Relaxed structures from a DFT study of Te on W's site in free-standing monolayer 2H-WTe2

They can include metastable forms and reference structures, such as a clean host or a free molecule. Learned potentials proposed many of the starting structures, and made any amorphous part.

A slab (Te73W35, charge +2, net moment 2 μB), relaxed in HSE06:
108
Lattice="21.1208 0 0 -10.5604 18.2912 0 0 0 20" pbc="T T F"
Te -0.091 2.408 8.061
Te -8.523 17.009 8.062
Te 3.548 2.049 8.163
Te 7.061 2.034 8.224
Te 10.561 2.037 8.227
Te 14.062 2.022 8.246
Te 5.292 5.099 8.223
Te 8.804 5.083 8.223
Te 12.313 5.079 8.236
Te 15.823 5.092 8.238
Te -1.803 5.23 8.153
Te 1.787 5.184 8.185
Te 7.044 8.128 8.228
Te 10.554 8.124 8.235
Te 14.072 8.124 8.215
Te -3.534 8.165 8.222
Te 0.008 8.176 8.235
Te 3.534 8.163 8.217
Te -5.257 11.148 8.22
Te -1.742 11.189 8.218
Te 1.766 11.195 8.227
Te 5.278 11.169 8.245
Te 8.782 11.167 8.246
Te 12.321 11.157 8.239
Te -6.932 14.115 8.152
Te -3.476 14.211 8.237
Te 0.017 14.223 8.226
Te 6.975 14.191 8.208
Te -5.179 17.247 8.184
Te 5.219 17.237 8.208
Te -1.725 17.271 8.217
Te 1.751 17.278 8.245
Te 17.574 2.026 8.266
Te 3.52 14.227 8.282
Te 10.541 14.208 8.265
Te 8.787 17.267 8.594
Te 0.752 0.436 9.877
W 10.553 0.013 10.037
W 5.274 3.046 10.003
W 12.307 3.045 10.037
W 8.807 3.056 10.027
W 15.816 3.058 10.037
W 1.806 3.163 9.972
W -1.838 3.268 9.998
W -3.52 6.141 10.023
W -0.017 6.115 10.008
W 3.529 6.137 10.017
W 7.049 6.098 10.027
W 10.55 6.092 10.032
W 14.069 6.114 10.03
W 5.287 9.134 10.037
W 8.792 9.137 10.037
W 12.329 9.126 10.03
W 15.823 9.137 10.027
W -1.771 9.173 10.026
W 1.783 9.171 10.029
W -7.001 12.172 10.022
W -3.503 12.17 10.025
W 0.006 12.199 10.035
W 3.516 12.168 10.048
W 10.554 12.17 10.037
W -8.649 15.066 9.998
W -5.275 15.22 10.008
W -1.726 15.25 10.029
W 1.734 15.252 10.048
W -6.919 18.275 9.972
W -3.483 18.278 10.017
W 7.02 12.2 10.052
W 8.671 15.074 10.088
W 5.307 15.258 10.073
W 3.516 18.27 10.052
W 6.83 18.267 10.089
Te 3.517 2.031 11.794
Te 7.038 2.034 11.808
Te 10.55 2.041 11.841
Te 14.062 2.037 11.838
Te 17.592 2.074 11.816
Te -0.093 2.307 11.831
Te 1.771 5.138 11.816
Te 5.281 5.079 11.809
Te 8.798 5.08 11.835
Te 12.313 5.085 11.83
Te 15.829 5.104 11.821
Te 3.525 8.143 11.839
Te 7.043 8.116 11.84
Te 10.56 8.121 11.831
Te 14.075 8.126 11.843
Te -3.531 8.159 11.829
Te 0.005 8.156 11.807
Te -5.26 11.154 11.831
Te -1.75 11.184 11.839
Te 1.754 11.181 11.848
Te 5.272 11.153 11.847
Te 8.795 11.16 11.839
Te 12.334 11.157 11.819
Te -3.495 14.218 11.805
Te -0.001 14.22 11.849
Te 3.5 14.216 11.831
Te 10.591 14.199 11.815
Te -8.611 17.057 11.829
Te 8.629 17.177 11.813
Te -5.227 17.256 11.816
Te -1.747 17.273 11.839
Te 1.733 17.281 11.846
Te -1.786 5.209 11.866
Te -6.943 14.14 11.866
Te 6.965 14.16 11.939
Te 5.185 17.244 11.939

A slab (Te73W35, charge -2), relaxed in HSE06:
108
Lattice="21.1208 0 0 -10.5604 18.2912 0 0 0 20" pbc="T T F"
Te -0.063 2.287 8.094
Te -8.612 17.091 8.093
Te 3.49 2.016 8.213
Te 7.034 2.029 8.211
Te 10.559 2.031 8.206
Te 14.083 2.023 8.214
Te 17.607 2.024 8.226
Te 1.769 5.139 8.191
Te 5.274 5.079 8.211
Te 8.801 5.081 8.203
Te 12.324 5.08 8.205
Te 15.847 5.089 8.211
Te -1.775 5.171 8.152
Te 3.524 8.148 8.193
Te 7.039 8.13 8.207
Te 10.562 8.132 8.205
Te 14.083 8.13 8.2
Te -3.521 8.152 8.199
Te 0.003 8.156 8.212
Te -5.261 11.165 8.199
Te -1.75 11.184 8.191
Te 1.758 11.186 8.197
Te 5.27 11.173 8.195
Te 8.795 11.184 8.214
Te 12.331 11.178 8.211
Te -6.968 14.167 8.152
Te -3.496 14.216 8.212
Te 0.005 14.221 8.197
Te 3.513 14.223 8.216
Te 7.006 14.204 8.172
Te 10.557 14.235 8.226
Te 8.7 17.216 8.204
Te -5.228 17.253 8.191
Te -1.743 17.269 8.194
Te 1.75 17.269 8.195
Te 5.243 17.256 8.172
Te 0.45 0.258 10.003
W 5.261 3.038 9.998
W 12.315 3.049 9.998
W 1.769 3.146 9.999
W 8.798 3.05 9.998
W 15.845 3.054 9.998
W -1.832 3.228 9.998
W -3.501 6.138 9.998
W -0.011 6.117 9.998
W 3.522 6.135 9.998
W 7.041 6.094 9.998
W 10.56 6.097 9.998
W 14.08 6.106 9.998
W -5.278 9.146 9.998
W 5.274 9.148 9.998
W 8.8 9.14 9.998
W 12.329 9.139 9.998
W -1.766 9.173 9.998
W 1.774 9.165 9.998
W -6.995 12.189 9.998
W -3.499 12.175 9.998
W -0.001 12.194 9.998
W 3.513 12.177 9.998
W 6.999 12.19 9.998
W 10.569 12.194 9.998
W -8.68 15.089 9.998
W 8.728 15.14 9.998
W -5.27 15.222 9.998
W -1.737 15.245 9.998
W 1.741 15.245 9.998
W 5.28 15.242 9.998
W -6.954 18.251 9.999
W -3.488 18.274 9.998
W -0.002 18.285 9.998
W 3.497 18.256 9.998
W 6.915 18.28 9.997
Te 3.49 2.016 11.784
Te 7.034 2.028 11.786
Te 10.56 2.031 11.79
Te 14.084 2.024 11.782
Te 17.607 2.024 11.769
Te 1.769 5.139 11.806
Te 5.274 5.079 11.786
Te 8.801 5.081 11.794
Te 12.324 5.08 11.791
Te 15.848 5.088 11.785
Te -1.775 5.171 11.843
Te 3.524 8.148 11.803
Te 7.04 8.13 11.79
Te 10.563 8.132 11.791
Te 14.083 8.13 11.796
Te -3.521 8.151 11.797
Te 0.003 8.155 11.784
Te -5.261 11.166 11.797
Te -1.75 11.184 11.806
Te 1.758 11.186 11.799
Te 5.27 11.173 11.802
Te 8.795 11.185 11.781
Te 12.331 11.178 11.785
Te -6.969 14.167 11.844
Te -3.496 14.216 11.784
Te 0.005 14.221 11.8
Te 3.514 14.223 11.781
Te 7.006 14.204 11.823
Te 10.557 14.235 11.77
Te 8.702 17.217 11.79
Te -5.228 17.253 11.805
Te -1.743 17.269 11.803
Te 1.75 17.269 11.801
Te 5.244 17.256 11.823
Te -0.065 2.291 11.906
Te -8.609 17.088 11.907

A slab (Te73W35, charge +2), relaxed in rev-vdW-DF2:
108
Lattice="21.2486 0 0 -10.6243 18.4018 0 0 0 20" pbc="T T F"
Te -0.072 2.377 8.083
Te -1.806 5.254 8.088
Te -6.982 14.209 8.122
Te 7.025 14.283 8.125
Te -8.612 17.131 8.112
Te 5.195 17.339 8.111
Te 3.542 2.039 8.16
Te 7.088 2.045 8.194
Te 10.617 2.048 8.182
Te 14.146 2.032 8.174
Te 17.713 2.033 8.196
Te 5.318 5.111 8.187
Te 8.853 5.108 8.172
Te 12.386 5.107 8.191
Te 15.922 5.119 8.187
Te 1.788 5.188 8.172
Te -3.56 8.212 8.179
Te 0.004 8.221 8.19
Te 3.548 8.198 8.157
Te 7.088 8.17 8.172
Te 10.62 8.175 8.191
Te 14.153 8.176 8.158
Te -5.3 11.222 8.191
Te 5.307 11.23 8.182
Te 8.85 11.243 8.176
Te 12.391 11.24 8.212
Te -1.762 11.256 8.165
Te 1.765 11.256 8.169
Te -3.508 14.299 8.208
Te 0.003 14.308 8.175
Te 3.526 14.305 8.202
Te -5.24 17.349 8.189
Te 8.721 17.323 8.25
Te -1.749 17.375 8.172
Te 1.746 17.385 8.196
Te 10.611 14.338 8.26
W 10.605 0.013 10.011
Te 0.607 0.352 10
W 5.292 3.056 10.001
W 8.858 3.078 10.005
W 12.392 3.05 10.003
W 15.913 3.053 9.985
W 1.82 3.158 9.994
W -1.839 3.312 9.982
W 7.094 6.131 9.998
W 10.607 6.125 10.002
W -3.528 6.161 9.988
W -0.041 6.152 9.988
W 3.557 6.179 9.996
W 14.157 6.158 9.998
W -1.784 9.235 9.996
W 1.797 9.223 9.994
W 5.313 9.179 9.992
W 8.839 9.206 10
W 12.411 9.18 10.005
W 15.903 9.182 10.002
W -3.52 12.238 10.007
W 3.53 12.245 9.999
W -7.051 12.265 10.015
W -0.002 12.268 10.002
W 7.076 12.268 9.996
W 10.6 12.255 10.018
W -8.677 15.152 10.021
W -5.318 15.291 10.014
W -1.737 15.347 10.009
W 1.745 15.335 10.005
W 5.327 15.344 10.002
W 6.897 18.314 9.953
W -6.979 18.4 10.008
W -3.496 18.392 10.007
W 3.539 18.395 10.008
W 8.685 15.218 10.05
Te 17.724 2.02 11.743
Te 3.536 2.048 11.842
Te 7.085 2.05 11.815
Te 14.162 2.042 11.827
Te 10.619 2.054 11.832
Te 5.315 5.115 11.81
Te 8.85 5.112 11.831
Te 12.39 5.11 11.811
Te 15.93 5.111 11.792
Te 1.781 5.19 11.813
Te -3.556 8.201 11.811
Te 0.005 8.214 11.796
Te 3.549 8.199 11.831
Te 7.082 8.171 11.82
Te 10.616 8.173 11.813
Te 14.157 8.168 11.846
Te -5.293 11.213 11.825
Te -1.757 11.248 11.838
Te 5.304 11.222 11.809
Te 8.833 11.234 11.829
Te 12.395 11.229 11.815
Te 1.768 11.251 11.828
Te -3.503 14.295 11.812
Te 0.007 14.303 11.836
Te 3.528 14.303 11.801
Te 10.617 14.322 11.807
Te 8.741 17.294 11.751
Te -5.239 17.356 11.831
Te -1.751 17.376 11.847
Te 1.755 17.383 11.82
Te -0.094 2.379 11.891
Te -1.81 5.251 11.881
Te -6.977 14.211 11.914
Te 6.989 14.231 11.891
Te -8.603 17.153 11.917
Te 5.258 17.344 11.879

A slab (Te73W35, charge +1, net moment 1 μB), relaxed in rev-vdW-DF2:
108
Lattice="21.2486 0 0 -10.6243 18.4018 0 0 0 20" pbc="T T F"
Te -0.074 2.37 8.091
Te -1.805 5.244 8.121
Te -6.986 14.216 8.121
Te 7.022 14.262 8.14
Te -8.61 17.152 8.092
Te 5.237 17.352 8.14
Te 3.534 2.04 8.173
Te 7.086 2.047 8.19
Te 10.621 2.048 8.182
Te 14.156 2.039 8.181
Te 17.713 2.034 8.221
Te 5.316 5.113 8.19
Te 8.853 5.111 8.175
Te 12.39 5.11 8.188
Te 15.927 5.117 8.193
Te 1.786 5.19 8.176
Te -3.556 8.206 8.181
Te 0.004 8.216 8.196
Te 3.549 8.199 8.169
Te 7.084 8.174 8.182
Te 10.62 8.175 8.188
Te 14.157 8.173 8.167
Te -5.296 11.219 8.181
Te 5.301 11.23 8.179
Te 8.844 11.24 8.181
Te 12.395 11.234 8.193
Te -1.761 11.251 8.168
Te 1.768 11.254 8.175
Te -3.507 14.297 8.196
Te 0.006 14.306 8.175
Te 3.529 14.305 8.199
Te 10.618 14.322 8.22
Te 8.757 17.324 8.24
Te -5.237 17.353 8.175
Te -1.749 17.376 8.169
Te 1.752 17.378 8.179
W 10.615 0.003 10.001
Te 0.587 0.339 10
W 5.297 3.058 10.001
W 8.856 3.076 10.001
W 12.393 3.06 10.001
W 15.919 3.064 10
W 1.809 3.169 10
W -1.838 3.287 10
W 7.092 6.131 10.001
W 10.614 6.128 10.001
W 14.158 6.15 10
W -3.539 6.169 10
W -0.028 6.157 10
W 3.556 6.176 10.001
W -1.784 9.23 10
W 1.792 9.222 10.001
W 5.31 9.192 10.001
W 8.847 9.202 10.001
W 12.405 9.186 10
W 15.914 9.188 10
W -3.523 12.242 10
W 3.534 12.248 10.001
W -7.051 12.252 10
W -0.003 12.267 10.001
W 7.059 12.253 10.001
W 10.613 12.254 10.001
W -8.698 15.165 10
W 8.725 15.245 10.001
W -5.307 15.299 10
W -1.742 15.343 10.001
W 1.75 15.338 10.001
W 5.315 15.337 10.001
W 6.941 18.335 10.001
W -6.975 18.384 10
W -3.499 18.393 10.001
W 3.517 18.389 10.001
Te 3.533 2.04 11.828
Te 7.086 2.047 11.811
Te 10.621 2.048 11.819
Te 14.156 2.039 11.82
Te 17.713 2.035 11.78
Te 5.316 5.113 11.812
Te 8.853 5.111 11.826
Te 12.39 5.11 11.813
Te 15.927 5.117 11.808
Te 1.786 5.19 11.825
Te -3.556 8.206 11.819
Te 0.004 8.216 11.805
Te 3.549 8.199 11.833
Te 7.084 8.174 11.819
Te 10.621 8.175 11.814
Te 14.157 8.173 11.834
Te -5.296 11.219 11.82
Te 5.301 11.23 11.822
Te 8.844 11.24 11.82
Te 12.395 11.234 11.808
Te -1.761 11.251 11.833
Te 1.768 11.254 11.826
Te -3.508 14.297 11.805
Te 0.006 14.306 11.826
Te 3.529 14.305 11.803
Te 10.618 14.322 11.781
Te 8.755 17.323 11.765
Te -5.237 17.353 11.825
Te -1.749 17.376 11.832
Te 1.752 17.378 11.822
Te -0.074 2.37 11.909
Te -1.805 5.244 11.879
Te -6.986 14.216 11.879
Te 7.022 14.261 11.862
Te -8.609 17.152 11.909
Te 5.237 17.352 11.862

A slab (Te73W35), relaxed in r2SCAN+rVV10:
108
Lattice="21.2283 0 0 -10.6142 18.3843 0 0 0 20" pbc="T T F"
Te -0.07 2.345 8.089
Te -8.62 17.151 8.089
Te 3.529 2.038 8.202
Te 7.079 2.044 8.205
Te 10.613 2.044 8.202
Te 14.146 2.037 8.203
Te 17.695 2.028 8.238
Te 5.309 5.109 8.205
Te 8.846 5.107 8.196
Te 12.38 5.106 8.202
Te 15.915 5.112 8.204
Te -1.798 5.226 8.15
Te 1.784 5.179 8.194
Te -3.549 8.196 8.196
Te 0.003 8.205 8.207
Te 3.543 8.192 8.188
Te 7.077 8.169 8.202
Te 10.612 8.169 8.202
Te 14.146 8.167 8.194
Te -5.291 11.213 8.196
Te -1.763 11.239 8.19
Te 1.765 11.242 8.194
Te 5.292 11.221 8.192
Te 8.837 11.232 8.203
Te 12.385 11.226 8.204
Te -6.988 14.214 8.15
Te -3.507 14.285 8.207
Te 0.003 14.292 8.194
Te 3.522 14.29 8.211
Te 7.018 14.252 8.167
Te 10.604 14.309 8.238
Te -5.238 17.34 8.195
Te 5.237 17.337 8.167
Te 8.743 17.304 8.23
Te -1.749 17.358 8.188
Te 1.749 17.357 8.192
Te 0.597 0.345 10
W 5.298 3.059 10
W 8.845 3.07 10
W 12.38 3.062 10
W 15.909 3.07 10
W 1.786 3.163 10
W -1.826 3.263 10
W 7.082 6.126 10
W 10.609 6.125 10
W 14.147 6.136 10
W -3.543 6.167 10
W -0.018 6.158 10
W 3.552 6.17 10
W -1.779 9.215 10
W 1.785 9.211 10
W 5.302 9.189 10
W 8.842 9.19 10
W 12.387 9.184 10
W 15.911 9.186 10
W -7.046 12.232 10
W -3.524 12.236 10
W 3.529 12.237 10
W 7.042 12.235 10
W 10.613 12.242 10
W -0.003 12.255 10
W -8.701 15.171 10
W 8.729 15.243 10
W -5.29 15.29 10
W -1.746 15.325 10
W 1.748 15.322 10
W 5.297 15.315 10
W 6.951 18.323 10
W -6.983 18.351 10
W -3.496 18.376 10
W -0.006 18.381 10
W 3.502 18.365 10
Te 3.529 2.038 11.798
Te 7.079 2.044 11.795
Te 10.613 2.044 11.798
Te 14.146 2.037 11.797
Te 17.695 2.028 11.762
Te 5.309 5.109 11.795
Te 8.846 5.107 11.804
Te 12.38 5.106 11.797
Te 15.915 5.113 11.795
Te -1.798 5.226 11.849
Te 1.784 5.179 11.806
Te -3.549 8.196 11.804
Te 0.003 8.205 11.792
Te 3.543 8.192 11.812
Te 7.077 8.169 11.798
Te 10.612 8.169 11.797
Te 14.146 8.167 11.806
Te -5.291 11.213 11.804
Te -1.763 11.239 11.81
Te 1.765 11.242 11.806
Te 5.292 11.221 11.808
Te 8.837 11.232 11.797
Te 12.385 11.225 11.796
Te -6.988 14.214 11.849
Te -3.507 14.285 11.792
Te 0.003 14.292 11.806
Te 3.522 14.29 11.788
Te 7.018 14.252 11.832
Te 10.604 14.309 11.762
Te -5.238 17.34 11.805
Te 5.237 17.337 11.832
Te 8.743 17.304 11.77
Te -1.749 17.357 11.812
Te 1.749 17.357 11.808
Te -0.07 2.345 11.911
Te -8.62 17.151 11.911

A slab (Te73W35), relaxed in rev-vdW-DF2:
108
Lattice="21.2486 0 0 -10.6243 18.4018 0 0 0 20" pbc="T T F"
Te -0.079 2.365 8.076
Te -8.617 17.151 8.076
Te 3.518 2.032 8.2
Te 7.081 2.043 8.188
Te 10.621 2.044 8.187
Te 14.153 2.039 8.185
Te 17.698 2.041 8.201
Te 5.31 5.111 8.188
Te 8.85 5.109 8.181
Te 12.387 5.11 8.183
Te 15.924 5.116 8.191
Te -1.804 5.229 8.15
Te 1.786 5.196 8.162
Te -3.556 8.205 8.174
Te 0 8.215 8.191
Te 3.547 8.201 8.175
Te 7.081 8.176 8.187
Te 10.619 8.172 8.183
Te 14.158 8.174 8.178
Te -5.296 11.22 8.174
Te -1.764 11.25 8.175
Te 5.297 11.235 8.171
Te 8.843 11.237 8.185
Te 12.392 11.232 8.191
Te 1.768 11.255 8.177
Te -6.998 14.224 8.15
Te -3.51 14.294 8.191
Te 0.007 14.306 8.177
Te 3.53 14.306 8.193
Te 7.041 14.27 8.164
Te 10.617 14.305 8.201
Te 8.793 17.344 8.245
Te -5.233 17.351 8.162
Te -1.749 17.373 8.175
Te 1.754 17.371 8.171
Te 5.255 17.364 8.164
Te 0.64 0.37 10
W 5.302 3.061 10
W 8.849 3.068 10
W 12.389 3.069 10
W 15.924 3.064 10
W -1.857 3.239 10
W 1.771 3.198 10
W 7.082 6.13 10
W 10.617 6.129 10
W 14.153 6.14 10
W -3.555 6.183 10
W -0.005 6.165 10
W 3.549 6.171 10
W -1.787 9.221 10
W 1.783 9.222 10
W 5.307 9.205 10
W 8.853 9.194 10
W 12.394 9.186 10
W 15.928 9.196 10
W -7.047 12.23 10
W -3.532 12.244 10
W 7.048 12.238 10
W 0 12.268 10
W 3.536 12.252 10
W 10.615 12.257 10
W -8.748 15.174 10
W -5.288 15.315 10
W -1.746 15.335 10
W 1.754 15.338 10
W 5.302 15.329 10
W 8.779 15.269 10
W -6.97 18.337 10
W -3.507 18.39 10
W 0.001 18.395 10
W 3.498 18.386 10
W 6.989 18.37 10
Te 3.519 2.032 11.8
Te 7.081 2.043 11.812
Te 10.621 2.044 11.813
Te 14.153 2.039 11.814
Te 17.698 2.042 11.798
Te 5.31 5.111 11.812
Te 8.85 5.109 11.818
Te 12.387 5.11 11.817
Te 15.924 5.116 11.808
Te -1.804 5.23 11.85
Te 1.786 5.196 11.838
Te -3.556 8.205 11.825
Te 0 8.215 11.808
Te 3.547 8.201 11.824
Te 7.081 8.176 11.813
Te 10.619 8.172 11.817
Te 14.158 8.174 11.821
Te -5.296 11.22 11.825
Te -1.764 11.25 11.824
Te 5.297 11.235 11.828
Te 8.843 11.237 11.814
Te 12.392 11.231 11.808
Te 1.768 11.255 11.823
Te -6.998 14.224 11.85
Te -3.51 14.294 11.808
Te 0.007 14.306 11.823
Te 3.53 14.306 11.807
Te 7.04 14.27 11.836
Te 10.617 14.305 11.798
Te 8.793 17.344 11.755
Te -5.232 17.351 11.837
Te -1.749 17.373 11.824
Te 1.754 17.371 11.829
Te 5.255 17.364 11.836
Te -0.079 2.365 11.924
Te -8.617 17.151 11.924

A slab (Te73W35, charge -1, net moment 1 μB), relaxed in rev-vdW-DF2:
108
Lattice="21.2486 0 0 -10.6243 18.4018 0 0 0 20" pbc="T T F"
Te -0.07 2.336 8.061
Te -1.795 5.218 8.139
Te -7.002 14.239 8.138
Te -8.637 17.173 8.065
Te 3.512 2.027 8.204
Te 7.079 2.042 8.19
Te 10.623 2.043 8.188
Te 14.163 2.037 8.193
Te 17.711 2.037 8.212
Te 5.308 5.109 8.189
Te 8.852 5.11 8.185
Te 12.394 5.11 8.187
Te 15.934 5.116 8.19
Te 1.782 5.184 8.17
Te -3.55 8.201 8.18
Te 0.001 8.211 8.192
Te 3.545 8.199 8.176
Te 7.081 8.177 8.188
Te 10.623 8.178 8.186
Te 14.163 8.177 8.182
Te -5.297 11.227 8.179
Te -1.764 11.249 8.175
Te 5.299 11.237 8.174
Te 8.846 11.246 8.192
Te 12.398 11.241 8.191
Te 1.767 11.253 8.178
Te -3.513 14.297 8.193
Te 0.005 14.305 8.178
Te 3.531 14.306 8.198
Te 7.041 14.277 8.157
Te 10.619 14.32 8.212
Te 8.77 17.331 8.216
Te -5.243 17.353 8.169
Te -1.751 17.373 8.176
Te 1.757 17.372 8.175
Te 5.261 17.361 8.156
Te 0.545 0.317 10
W 5.301 3.061 10
W 8.851 3.067 10
W 12.39 3.067 10
W 15.932 3.072 10
W 1.765 3.18 10
W -1.837 3.25 10
W 7.081 6.13 10
W 10.621 6.132 10
W 14.162 6.14 10
W -3.54 6.173 10
W -0.012 6.162 10
W 3.549 6.171 10
W -1.781 9.224 10
W 1.782 9.221 10
W 5.306 9.204 10
W 8.852 9.196 10
W 12.398 9.194 10
W 15.933 9.199 10
W -7.047 12.25 10
W -3.527 12.246 10
W 3.534 12.249 10
W -0.002 12.267 10
W 7.043 12.251 10
W 10.626 12.262 10
W -8.728 15.183 10
W -5.295 15.312 10
W -1.746 15.335 10
W 1.75 15.337 10
W 5.308 15.333 10
W 8.768 15.255 10
W -6.984 18.34 10
W -3.506 18.388 10
W 0 18.395 10
W 3.508 18.375 10
W 6.971 18.367 10
Te 3.512 2.027 11.796
Te 7.079 2.042 11.81
Te 10.623 2.043 11.813
Te 14.163 2.037 11.808
Te 17.712 2.037 11.788
Te 5.308 5.109 11.811
Te 8.852 5.11 11.815
Te 12.394 5.11 11.814
Te 15.934 5.116 11.81
Te 1.782 5.184 11.83
Te -3.55 8.201 11.821
Te 0.001 8.211 11.808
Te 3.545 8.199 11.824
Te 7.081 8.177 11.812
Te 10.623 8.178 11.814
Te 14.163 8.177 11.818
Te -5.297 11.227 11.821
Te -1.764 11.249 11.826
Te 5.299 11.237 11.826
Te 8.846 11.246 11.808
Te 12.398 11.241 11.81
Te 1.767 11.253 11.822
Te -3.513 14.297 11.807
Te 0.005 14.305 11.823
Te 3.531 14.306 11.802
Te 7.041 14.277 11.844
Te 10.619 14.32 11.789
Te 8.77 17.331 11.784
Te -5.243 17.353 11.832
Te -1.751 17.373 11.824
Te 1.757 17.372 11.826
Te 5.261 17.361 11.844
Te -0.07 2.336 11.939
Te -1.794 5.218 11.861
Te -7.002 14.239 11.862
Te -8.637 17.174 11.936

A slab (Te73W35, charge -2), relaxed in rev-vdW-DF2:
108
Lattice="21.2486 0 0 -10.6243 18.4018 0 0 0 20" pbc="T T F"
Te 0 2.503 7.725
Te 0 8.249 8.146
Te -5.236 17.344 8.098
Te 5.236 17.344 8.098
Te 7.063 2.026 8.205
Te 10.624 2.042 8.168
Te 14.186 2.026 8.207
Te 5.304 5.097 8.154
Te 8.846 5.102 8.203
Te 12.402 5.102 8.202
Te 15.944 5.098 8.153
Te -1.788 5.233 8.199
Te 1.787 5.233 8.197
Te -3.546 8.216 8.19
Te 3.545 8.216 8.191
Te 7.079 8.172 8.201
Te 10.624 8.173 8.17
Te 14.17 8.172 8.203
Te -5.303 11.242 8.152
Te 5.303 11.242 8.151
Te 8.848 11.246 8.206
Te 12.401 11.246 8.204
Te -1.768 11.264 8.189
Te 1.768 11.264 8.187
Te -7.046 14.29 8.195
Te -3.526 14.301 8.2
Te 0 14.31 8.159
Te 3.526 14.301 8.202
Te 7.046 14.29 8.193
Te 10.624 14.305 8.155
Te -8.757 17.308 8.211
Te 8.756 17.308 8.211
Te -1.755 17.37 8.192
Te 1.754 17.37 8.19
Te 3.437 2.001 8.303
Te 17.812 2.001 8.301
W 10.625 0.018 10
Te -0.001 0.777 10
W 8.866 3.041 10
W 12.381 3.042 10
W 5.304 3.101 10
W 15.947 3.101 10
W -1.554 3.191 10
W 1.553 3.192 10
W 7.045 6.111 10
W 10.625 6.147 10
W 14.202 6.11 10
W 3.605 6.176 10
W 17.643 6.177 10
W 0.001 6.269 10
W -5.307 9.238 10
W -1.747 9.222 10
W 1.746 9.225 10
W 5.309 9.238 10
W 8.87 9.181 10
W 12.378 9.183 10
W -7.025 12.233 10
W -3.557 12.243 10
W 3.555 12.24 10
W 7.023 12.235 10
W 0.001 12.296 10
W 10.625 12.295 10
W 8.849 15.228 9.999
W 12.398 15.229 10
W -1.736 15.317 10
W 1.734 15.319 10
W -5.273 15.375 10
W 5.276 15.375 10
W -6.913 18.24 10
W 6.912 18.242 10
W 3.544 18.349 10
W -3.545 18.351 10
Te 3.436 2.001 11.697
Te 17.812 2.001 11.698
Te 7.063 2.026 11.795
Te 10.624 2.042 11.833
Te 14.186 2.026 11.793
Te 5.304 5.097 11.847
Te 8.846 5.102 11.797
Te 12.402 5.102 11.799
Te 15.945 5.097 11.847
Te -1.787 5.233 11.801
Te 1.787 5.233 11.802
Te -3.546 8.216 11.81
Te 3.545 8.216 11.809
Te 7.079 8.172 11.799
Te 10.624 8.173 11.83
Te 14.17 8.172 11.798
Te -5.303 11.242 11.849
Te 5.303 11.242 11.849
Te 8.848 11.246 11.794
Te 12.401 11.246 11.796
Te -1.768 11.264 11.811
Te 1.768 11.264 11.813
Te -7.047 14.29 11.805
Te -3.526 14.301 11.8
Te 0 14.31 11.842
Te 3.526 14.301 11.798
Te 7.047 14.29 11.806
Te 10.624 14.305 11.845
Te -8.758 17.308 11.788
Te 8.757 17.308 11.788
Te -1.755 17.37 11.808
Te 1.754 17.37 11.81
Te 0 8.248 11.854
Te -5.236 17.344 11.902
Te 5.236 17.344 11.902
Te 0 2.504 12.275
